Relaxed surfaces of La2NiS (R-3m)

Miller indices refer to the conventional cell with roughly a = 4.1 Å, c = 20.0 Å. A slab's termination, or an adsorbate's site, needn't be the most stable one. Unless it was free, the lattice is the bulk crystal's, which may come from another functional.

A (10-17) slab (28 La, 14 Ni and 14 S atoms), relaxed in r2SCAN+rVV10:
56
Lattice="4.041 0 0 0 21.7769 0 0 0 31.8449" pbc="T T F"
S 0 6.416 7.774
La 2.021 4.666 8.42
La 0 15.475 8.696
Ni 2.021 13.733 9.032
Ni 0 2.653 9.054
La 0 11.803 9.546
La 2.021 0.944 9.639
S 2.021 9.748 10.007
S 0 20.651 10.086
La 0 7.564 10.358
La 2.021 18.519 10.727
Ni 2.021 5.704 11.247
Ni 0 16.522 11.22
La 0 3.725 11.819
La 2.021 14.478 11.796
S 0 12.264 12.402
S 2.021 1.518 12.469
La 2.021 10.049 13.016
La 0 21.092 13.109
Ni 0 8.081 13.45
Ni 2.021 19.068 13.515
La 0 17.105 14.103
La 2.021 6.288 14.16
S 0 4.144 14.808
S 2.021 14.94 14.754
La 2.021 2.003 15.414
La 0 12.784 15.395
Ni 0 0 15.922
Ni 2.021 10.888 15.922
La 0 8.993 16.45
La 2.021 19.774 16.431
S 0 17.633 17.037
S 2.021 6.837 17.091
La 0 4.672 17.742
La 2.021 15.489 17.685
Ni 2.021 2.709 18.33
Ni 0 13.696 18.395
La 0 0.685 18.736
La 2.021 11.728 18.829
S 0 9.513 19.443
S 2.021 20.259 19.376
La 2.021 7.299 20.049
La 0 18.052 20.026
Ni 0 5.255 20.625
Ni 2.021 16.073 20.597
La 2.021 3.258 21.118
La 0 14.213 21.487
S 0 1.126 21.759
S 2.021 12.029 21.838
La 2.021 20.833 22.206
La 0 9.974 22.299
Ni 2.021 8.044 22.813
Ni 0 19.123 22.791
La 0 6.302 23.149
La 2.021 17.111 23.425
S 0 15.361 24.071

A (10-17) slab (14 La, 7 Ni and 7 S atoms), relaxed in r2SCAN+rVV10 with the first 12 atoms held:
28
Lattice="4.041 0 0 -2.0205 10.8885 0 0 0 31.1867" pbc="T T F"
La 2.021 5.011 12.45
Ni 0 3.015 12.949
La 2.021 1.019 13.449
S 2.021 9.771 14.107
La 0 7.635 14.765
Ni 2.021 5.639 15.264
La 0 3.644 15.764
S 2.021 1.507 16.422
La 2.021 10.26 17.08
Ni 0 8.264 17.579
La 2.021 6.268 18.079
S 0 4.132 18.737
La 0 10.248 8.013
Ni 2.021 8.515 8.364
La 0 6.615 8.923
S 2.021 4.54 9.413
La 0 2.437 10.107
Ni 2.021 0.449 10.556
La 2.021 9.334 11.137
S 0 7.158 11.769
La 2.021 1.949 19.39
Ni 2.021 10.846 19.93
La 0 8.869 20.621
S 2.021 6.672 21.055
La 0 4.651 21.579
Ni 2.021 2.869 22.117
La 0 0.747 22.718
S 0 9.859 23.28

A (1 1 -2 12) slab (16 La, 8 Ni and 8 S atoms), relaxed in r2SCAN+rVV10:
32
Lattice="6.9992 0 0 2.3331 10.8258 0 0 0 25.2083" pbc="T T F"
S 3.719 2.776 7.878
La 4.685 0.011 8.084
La 2.677 5.659 8.062
Ni 7.045 8.036 8.148
Ni 4.912 6.901 8.877
S 7.031 1.087 9.158
La 5.967 4.057 9.221
La 3.547 9.197 9.295
Ni 1.264 5.088 10.459
La 2.401 2.515 10.561
La 7.034 7.738 10.593
S 5.84 10.552 10.611
Ni 4.724 3.586 11.846
La 3.527 6.101 11.796
S 2.412 8.995 11.89
La 5.883 1.02 11.98
La 6.949 4.573 13.228
S 5.754 7.424 13.318
Ni 1.109 2.007 13.363
La 4.639 10.318 13.412
La 3.432 3.078 14.647
S 2.326 5.866 14.598
La 8.131 8.681 14.615
Ni 4.568 0.505 14.749
La 4.619 7.222 15.914
La 6.865 1.536 15.987
S 5.801 4.506 16.05
Ni 3.254 9.518 16.331
La 8.147 5.582 17.125
Ni 8.12 8.383 17.061
La 5.489 10.759 17.147
S 2.114 2.817 17.33

A (2 0 -2 17) slab (20 La, 10 Ni and 10 S atoms), relaxed in r2SCAN+rVV10 with the first 17 atoms held:
40
Lattice="4.041 0 0 -2.0205 24.511 0 0 0 27.1236" pbc="T T F"
Ni 0 24.025 11.591
La 0 15.125 11.934
S 0 6.35 12.105
La 2.021 22.085 12.276
Ni 2.021 13.185 12.619
La 2.021 4.285 12.962
S 0 20.021 13.133
La 0 11.245 13.305
Ni 0 2.345 13.647
La 2.021 17.957 13.99
S 2.021 9.181 14.162
La 2.021 0.406 14.333
Ni 0 16.017 14.676
La 0 7.117 15.019
S 2.021 22.852 15.19
La 2.021 14.077 15.361
Ni 2.021 5.177 15.704
La 0 8.936 7.963
Ni 2.021 7.296 8.55
La 0 22.734 9.119
La 0 5.501 9.312
Ni 2.021 21.028 9.604
S 2.021 3.485 10.03
La 2.021 12.068 10.045
La 0 19.176 10.337
Ni 0 10.318 10.442
La 0 1.466 10.896
S 2.021 17.16 11.017
La 2.021 8.399 11.279
La 0 20.897 15.919
S 0 11.971 16.168
Ni 2.021 19.123 16.593
La 0 3.12 16.865
S 2.021 1.261 17.009
La 2.021 10.051 16.95
La 0 16.993 17.405
Ni 0 8.363 17.667
S 2.021 15.251 17.998
La 2.021 6.373 18.384
S 0 4.712 19.203

A (1 1 -2 15) slab (36 La, 18 Ni and 18 S atoms), relaxed in r2SCAN+rVV10:
72
Lattice="12.462 0 0 1.3104 13.937 0 0 0 26.1965" pbc="T T F"
S 8.361 13.082 7.846
La 9.601 0.013 8.256
La 10.396 7.019 8.329
Ni 12.006 2.362 8.645
Ni 12.591 8.972 8.708
La 2.182 2.131 8.89
La 2.821 9.067 8.924
S 4.985 2.9 8.985
S 5.598 9.784 8.982
La 8.562 10.634 9.183
Ni 11.813 11.398 9.231
Ni 11.001 4.586 9.257
La 7.988 3.613 9.38
La 0.826 5.717 9.969
La 1.455 12.66 9.969
S 3.572 6.661 10.15
S 4.214 13.643 10.1
La 5.904 0.412 10.204
La 6.47 7.474 10.478
Ni 9.269 8.348 10.547
Ni 8.648 1.458 10.629
La 11.373 2.409 11.088
La 12.003 9.369 11.115
S 1.791 3.328 11.429
S 2.422 10.3 11.429
La 4.654 4.15 11.649
La 5.302 11.17 11.608
Ni 7.253 5.13 11.805
Ni 7.905 12.053 11.78
La 9.862 6.091 11.99
La 10.498 13.081 12.027
S 12.852 6.882 12.522
S 13.493 13.85 12.51
La 2.646 0.858 12.917
La 3.294 7.853 12.967
Ni 5.268 1.848 13.098
Ni 5.924 8.817 13.098
La 8.553 9.78 13.23
La 7.89 2.838 13.28
S 10.816 3.783 13.687
S 11.457 10.751 13.674
La 1.349 4.552 14.169
La 1.985 11.542 14.206
Ni 3.942 5.58 14.416
Ni 4.595 12.503 14.391
La 7.193 13.483 14.548
La 6.545 6.463 14.588
S 8.746 0.368 14.768
S 9.425 7.333 14.768
La 11.626 1.287 15.108
La 12.306 8.265 15.082
Ni 1.889 2.238 15.567
Ni 2.579 9.285 15.649
La 5.377 10.159 15.719
La 4.633 3.284 15.992
S 8.276 10.972 16.047
S 7.633 3.99 16.097
La 10.392 4.973 16.228
La 11.021 11.916 16.228
La 2.548 0.083 16.817
Ni 13.308 13.047 16.939
Ni 12.496 6.235 16.965
La 3.285 6.999 17.014
S 5.552 0.796 17.211
S 6.249 7.849 17.215
La 8.355 1.565 17.307
La 9.026 8.567 17.273
Ni 11.718 8.661 17.489
Ni 10.993 1.334 17.551
La 0.936 3.684 17.94
La 1.451 10.615 17.868
S 3.486 4.551 18.35

A (2 0 -2 17) slab (20 La, 10 Ni and 10 S atoms), relaxed in r2SCAN+rVV10 with the first 15 atoms held:
40
Lattice="4.041 0 0 -2.0205 24.511 0 0 0 26.2665" pbc="T T F"
La 2.021 8.414 11.248
Ni 0 24.025 11.591
La 0 15.125 11.934
S 0 6.35 12.105
La 2.021 22.085 12.276
Ni 2.021 13.185 12.619
La 2.021 4.285 12.962
S 0 20.021 13.133
La 0 11.245 13.305
Ni 0 2.345 13.647
La 2.021 17.957 13.99
S 2.021 9.181 14.162
La 2.021 0.406 14.333
Ni 0 16.017 14.676
La 0 7.117 15.019
La 0 8.995 8.008
S 0 0.082 8.139
Ni 2.021 7.347 8.567
La 0 22.878 8.907
S 0 14.159 9.237
La 0 5.526 9.284
Ni 2.021 20.865 9.627
La 2.021 12.366 9.742
S 2.021 3.549 10.058
La 0 19.146 10.346
Ni 0 10.29 10.48
La 0 1.425 10.61
S 2.021 17.242 11.119
S 2.021 22.808 15.143
La 2.021 14.076 15.419
Ni 2.021 5.261 15.783
La 0 20.888 15.929
S 0 12.053 16.253
La 0 3.181 16.503
Ni 2.021 19.002 16.658
S 2.021 1.383 17.014
La 2.021 10.026 16.965
La 0 17.303 17.153
Ni 0 8.222 17.707
La 2.021 6.572 18.258

A (1 1 -2 15) slab (18 La, 9 Ni and 9 S atoms), relaxed in r2SCAN+rVV10 with the first 14 atoms held:
36
Lattice="6.9992 0 0 -1.1665 12.4072 0 0 0 25.817" pbc="T T F"
S 3.5 7.917 10.959
La 2.333 10.669 11.339
Ni 2.333 0.891 11.546
La 1.167 3.52 11.753
S 0 6.272 12.132
La 5.833 9.024 12.512
Ni 4.666 11.653 12.719
La 4.666 1.875 12.926
S 3.5 4.627 13.305
La 2.333 7.379 13.685
Ni 1.167 10.008 13.892
La 1.167 0.23 14.099
S 0 2.982 14.478
La 5.833 5.734 14.858
La 0.144 3.727 8.038
Ni 4.904 5.777 8.256
La 4.638 8.498 8.474
S 3.583 11.175 8.663
Ni 2.579 4.634 8.868
La 3.646 1.665 9.141
La 1.16 6.793 9.562
S -0.046 9.45 9.719
La 5.816 12.273 10.194
Ni 5.911 2.562 10.261
La 4.682 5.179 10.663
Ni 4.585 8.302 15.132
La 3.389 10.966 15.541
S 3.547 1.456 15.705
La 2.337 4.1 15.911
La -0.121 9.345 16.448
Ni 0.942 6.1 16.606
S 5.76 12.144 16.736
La 5.869 2.408 16.999
Ni 5.749 4.966 17.264
La 3.302 7.285 17.531
S 2.236 9.774 17.897

A (1 0 -1 10) slab (14 La, 7 Ni and 7 S atoms), relaxed in r2SCAN+rVV10:
28
Lattice="4.041 0 0 0 13.7099 0 0 0 28.3297" pbc="T T F"
La 0 7.835 8.057
S 0 13.043 8.662
Ni 2.021 6.259 8.755
La 2.021 11.31 9.355
La 0 4.488 9.64
Ni 0 9.396 10.4
S 2.021 2.589 10.508
La 0 0.499 11.276
La 2.021 7.626 11.327
Ni 2.021 12.343 12.206
S 0 5.57 12.358
La 0 10.661 13.153
La 2.021 3.555 13.359
Ni 0 1.799 14.165
S 2.021 8.654 14.165
La 2.021 0.043 14.971
La 0 6.647 15.176
S 0 11.738 15.972
Ni 2.021 4.964 16.124
La 2.021 9.681 17.002
La 0 3.099 17.054
S 2.021 1.009 17.821
Ni 0 7.912 17.93
La 0 12.819 18.69
La 2.021 5.998 18.974
Ni 2.021 11.049 19.575
S 0 4.265 19.668
La 0 9.473 20.273

A (1 1 -2 18) slab (20 La, 10 Ni and 10 S atoms), relaxed in r2SCAN+rVV10 with the first 16 atoms held:
40
Lattice="6.9992 0 0 2.3331 14.1013 0 0 0 26.3853" pbc="T T F"
La 3.5 9.961 11.341
La 2.333 3.018 11.523
Ni 1.167 5.621 11.948
S 2.333 12.672 11.948
La 6.999 8.224 12.373
La 5.833 1.281 12.555
Ni 4.666 3.884 12.98
S 5.833 10.935 12.98
La 3.5 6.487 13.405
La 4.666 13.645 13.587
Ni 1.167 2.147 14.012
S 2.333 9.198 14.012
La 6.999 4.75 14.437
La 8.166 11.908 14.619
Ni 4.666 0.41 15.044
S 5.833 7.46 15.044
S 7.122 6.251 7.895
La 5.951 8.609 8.613
Ni 3.653 10.872 9.017
S 3.385 4.111 9.12
La 2.404 6.67 9.525
La 3.496 13.42 9.476
Ni 8.378 9.744 9.614
La 5.983 4.586 9.88
S 7.077 1.873 9.971
La 7.002 11.684 10.427
S 3.436 0.177 10.896
Ni 4.864 7.36 10.939
La 3.529 3.072 15.406
La 4.64 10.137 15.506
S 2.394 5.82 16.138
Ni 3.433 12.742 16.185
La 6.879 1.333 16.379
La 8.171 8.445 16.516
S 5.742 4.078 17.063
La 5.867 13.151 17.321
Ni 6.782 10.556 17.365
La 4.689 6.703 17.467
Ni 4.454 9.457 17.907
La 2.341 11.365 18.321
